Relaxed structures from a DFT study of the reaction Si2H5* → SiH* + SiH4(g) (elimination from an adsorbed fragment; the group's SiH3 leaves with one of its own H atoms) at the two atoms of one dimer (Si-Si2H5 and Si-H) on otherwise H-covered Si(001)-2×1

They can include metastable forms and reference structures, such as a clean host or a free molecule. Learned potentials proposed many of the starting structures, and made any amorphous part.

A slab (H52Si114), relaxed in r2SCAN+rVV10 with the first 64 atoms held:
166
Lattice="15.3748 0 0 0 15.3748 0 0 0 27.5" pbc="T T F"
H 1.922 0.789 6
H 5.766 0.789 6
H 9.609 0.789 6
H 13.453 0.789 6
H 1.922 3.055 6
H 5.766 3.055 6
H 9.609 3.055 6
H 13.453 3.055 6
H 1.922 4.633 6
H 5.766 4.633 6
H 9.609 4.633 6
H 13.453 4.633 6
H 1.922 6.899 6
H 5.766 6.899 6
H 9.609 6.899 6
H 13.453 6.899 6
H 1.922 8.476 6
H 5.766 8.476 6
H 9.609 8.476 6
H 13.453 8.476 6
H 1.922 10.742 6
H 5.766 10.742 6
H 9.609 10.742 6
H 13.453 10.742 6
H 1.922 12.32 6
H 5.766 12.32 6
H 9.609 12.32 6
H 13.453 12.32 6
H 1.922 14.586 6
H 5.766 14.586 6
H 9.609 14.586 6
H 13.453 14.586 6
Si 1.922 1.922 6.968
Si 5.766 1.922 6.968
Si 9.609 1.922 6.968
Si 13.453 1.922 6.968
Si 1.922 5.766 6.968
Si 5.766 5.766 6.968
Si 9.609 5.766 6.968
Si 13.453 5.766 6.968
Si 1.922 9.609 6.968
Si 5.766 9.609 6.968
Si 9.609 9.609 6.968
Si 13.453 9.609 6.968
Si 1.922 13.453 6.968
Si 5.766 13.453 6.968
Si 9.609 13.453 6.968
Si 13.453 13.453 6.968
Si 0 1.922 8.327
Si 3.844 1.922 8.327
Si 7.687 1.922 8.327
Si 11.531 1.922 8.327
Si 0 5.766 8.327
Si 3.844 5.766 8.327
Si 7.687 5.766 8.327
Si 11.531 5.766 8.327
Si 0 9.609 8.327
Si 3.844 9.609 8.327
Si 7.687 9.609 8.327
Si 11.531 9.609 8.327
Si 0 13.453 8.327
Si 3.844 13.453 8.327
Si 7.687 13.453 8.327
Si 11.531 13.453 8.327
Si 3.876 0 9.684
Si 7.655 0 9.684
Si 11.563 0 9.685
Si 15.341 0 9.685
Si 3.876 3.843 9.684
Si 7.654 3.843 9.684
Si 11.566 3.843 9.683
Si 15.342 3.844 9.685
Si 3.876 7.687 9.683
Si 7.654 7.687 9.683
Si 11.565 7.687 9.683
Si 15.342 7.687 9.685
Si 3.876 11.531 9.684
Si 7.654 11.531 9.684
Si 11.565 11.532 9.683
Si 15.341 11.531 9.685
Si 1.922 0 10.958
Si 9.609 0 10.96
Si 1.922 3.844 10.959
Si 9.611 3.84 10.954
Si 1.922 7.687 10.959
Si 9.61 7.687 10.955
Si 1.922 11.53 10.959
Si 9.611 11.534 10.955
Si 5.765 0 11.126
Si 13.452 0 11.127
Si 5.765 3.843 11.125
Si 13.452 3.844 11.128
Si 5.764 7.687 11.124
Si 13.453 7.687 11.127
Si 5.765 11.532 11.125
Si 13.452 11.53 11.127
Si 1.922 1.922 12.274
Si 9.609 1.922 12.275
Si 1.922 5.766 12.276
Si 9.613 5.763 12.266
Si 1.922 9.609 12.276
Si 9.611 9.612 12.266
Si 1.921 13.453 12.274
Si 9.608 13.452 12.275
Si 5.765 1.922 12.528
Si 13.452 1.922 12.529
Si 5.764 5.766 12.525
Si 13.451 5.767 12.53
Si 5.763 9.609 12.525
Si 13.451 9.608 12.53
Si 5.765 13.453 12.528
Si 13.452 13.452 12.529
Si 0.109 1.922 13.768
Si 3.734 1.922 13.768
Si 7.795 1.923 13.769
Si 11.421 1.923 13.77
Si 0.109 5.766 13.769
Si 3.735 5.766 13.77
Si 7.8 5.766 13.752
Si 11.417 5.766 13.768
Si 0.109 9.609 13.769
Si 3.735 9.609 13.77
Si 7.799 9.609 13.754
Si 11.416 9.609 13.767
Si 0.109 13.452 13.768
Si 3.734 13.453 13.768
Si 7.795 13.452 13.769
Si 11.42 13.452 13.77
Si 0.718 0 14.987
Si 3.126 0 14.987
Si 8.404 0 14.988
Si 10.812 0 14.988
Si 0.718 3.844 14.988
Si 3.127 3.844 14.989
Si 8.402 3.849 14.985
Si 10.81 3.845 14.989
Si 0.718 7.687 14.988
Si 3.127 7.687 14.99
Si 8.38 7.687 14.99
Si 10.795 7.688 14.984
Si 0.718 11.531 14.988
Si 3.127 11.531 14.989
Si 8.401 11.526 14.985
Si 10.809 11.529 14.989
H 0.182 0 16.381
H 3.661 0.001 16.381
H 7.868 0 16.381
H 11.347 0 16.382
H 0.182 3.843 16.382
H 3.663 3.843 16.383
H 11.344 3.848 16.383
H 7.865 3.855 16.379
H 0.182 7.687 16.382
H 3.66 7.688 16.385
H 11.337 7.689 16.375
H 0.182 11.531 16.382
H 3.663 11.531 16.382
H 7.865 11.521 16.379
H 11.344 11.527 16.383
Si 7.391 7.667 17.121
H 6.507 6.472 17.233
H 6.536 8.877 17.278
H 9.886 6.423 18.602
H 9.868 8.835 18.689
Si 9.023 7.617 18.791
H 8.42 7.562 20.147

A slab (H48Si113), relaxed in r2SCAN+rVV10 with the first 64 atoms held:
161
Lattice="15.3748 0 0 0 15.3748 0 0 0 27.5" pbc="T T F"
H 1.922 0.789 6
H 5.766 0.789 6
H 9.609 0.789 6
H 13.453 0.789 6
H 1.922 3.055 6
H 5.766 3.055 6
H 9.609 3.055 6
H 13.453 3.055 6
H 1.922 4.633 6
H 5.766 4.633 6
H 9.609 4.633 6
H 13.453 4.633 6
H 1.922 6.899 6
H 5.766 6.899 6
H 9.609 6.899 6
H 13.453 6.899 6
H 1.922 8.476 6
H 5.766 8.476 6
H 9.609 8.476 6
H 13.453 8.476 6
H 1.922 10.742 6
H 5.766 10.742 6
H 9.609 10.742 6
H 13.453 10.742 6
H 1.922 12.32 6
H 5.766 12.32 6
H 9.609 12.32 6
H 13.453 12.32 6
H 1.922 14.586 6
H 5.766 14.586 6
H 9.609 14.586 6
H 13.453 14.586 6
Si 1.922 1.922 6.968
Si 5.766 1.922 6.968
Si 9.609 1.922 6.968
Si 13.453 1.922 6.968
Si 1.922 5.766 6.968
Si 5.766 5.766 6.968
Si 9.609 5.766 6.968
Si 13.453 5.766 6.968
Si 1.922 9.609 6.968
Si 5.766 9.609 6.968
Si 9.609 9.609 6.968
Si 13.453 9.609 6.968
Si 1.922 13.453 6.968
Si 5.766 13.453 6.968
Si 9.609 13.453 6.968
Si 13.453 13.453 6.968
Si 0 1.922 8.327
Si 3.844 1.922 8.327
Si 7.687 1.922 8.327
Si 11.531 1.922 8.327
Si 0 5.766 8.327
Si 3.844 5.766 8.327
Si 7.687 5.766 8.327
Si 11.531 5.766 8.327
Si 0 9.609 8.327
Si 3.844 9.609 8.327
Si 7.687 9.609 8.327
Si 11.531 9.609 8.327
Si 0 13.453 8.327
Si 3.844 13.453 8.327
Si 7.687 13.453 8.327
Si 11.531 13.453 8.327
Si 3.875 0.002 9.68
Si 7.655 0.001 9.681
Si 11.573 0.002 9.678
Si 15.345 0 9.683
Si 3.879 3.844 9.682
Si 7.657 3.844 9.682
Si 11.574 3.841 9.676
Si 15.35 3.842 9.68
Si 3.873 7.689 9.684
Si 7.655 7.689 9.688
Si 11.556 7.694 9.693
Si 15.341 7.689 9.685
Si 3.87 11.531 9.682
Si 7.654 11.528 9.689
Si 11.549 11.522 9.697
Si 15.338 11.53 9.685
Si 9.618 0.002 10.942
Si 9.621 3.833 10.941
Si 1.924 0 10.958
Si 1.927 3.845 10.959
Si 1.921 7.69 10.961
Si 9.601 7.696 10.979
Si 1.918 11.53 10.96
Si 9.592 11.5 10.993
Si 5.763 0.008 11.117
Si 13.458 -0.001 11.124
Si 5.767 3.848 11.123
Si 13.463 3.837 11.115
Si 5.763 7.697 11.124
Si 13.452 7.691 11.128
Si 5.758 11.534 11.119
Si 13.448 11.53 11.127
Si 1.926 1.923 12.273
Si 9.616 1.918 12.265
Si 1.93 5.767 12.275
Si 9.633 5.751 12.251
Si 1.923 9.61 12.281
Si 1.924 13.453 12.275
Si 9.623 13.459 12.252
Si 9.588 9.585 12.362
Si 5.767 1.927 12.524
Si 13.459 1.92 12.524
Si 5.758 5.774 12.52
Si 13.472 5.755 12.51
Si 5.749 9.619 12.528
Si 13.452 9.613 12.535
Si 5.755 13.461 12.51
Si 13.457 13.453 12.526
Si 11.45 5.743 13.743
Si 7.81 5.761 13.713
Si 7.8 13.49 13.712
Si 0.113 1.922 13.766
Si 3.737 1.923 13.767
Si 7.802 1.933 13.757
Si 11.426 1.916 13.76
Si 0.115 5.764 13.763
Si 3.737 5.771 13.777
Si 0.109 9.611 13.771
Si 3.732 9.608 13.782
Si 11.432 9.603 13.804
Si 0.112 13.453 13.768
Si 3.736 13.453 13.769
Si 11.424 13.453 13.761
Si 7.716 9.638 13.866
Si 0.721 0.001 14.986
Si 3.129 0.001 14.986
Si 8.405 0.01 14.971
Si 0.721 3.844 14.985
Si 3.129 3.844 14.988
Si 10.823 3.838 14.976
Si 8.415 3.858 14.969
Si 8.49 7.557 15.043
Si 10.881 7.644 14.995
Si 0.713 7.685 14.985
Si 3.121 7.689 15.001
Si 0.721 11.533 14.99
Si 3.13 11.533 14.995
Si 10.812 11.543 14.999
Si 8.405 11.623 14.993
Si 10.813 15.373 14.981
Si 7.077 8.887 16.22
H 0.185 0.002 16.38
H 3.664 0.002 16.38
H 11.345 0 16.375
H 0.183 3.845 16.378
H 3.663 3.84 16.383
H 11.357 3.844 16.37
H 7.874 3.872 16.361
H 11.426 7.625 16.384
H 0.17 7.68 16.376
H 3.636 7.682 16.399
H 0.181 11.536 16.383
H 3.664 11.54 16.389
H 11.335 11.569 16.397
H 7.874 11.825 16.367
H 7.859 15.361 16.36
H 8.247 9.549 16.927
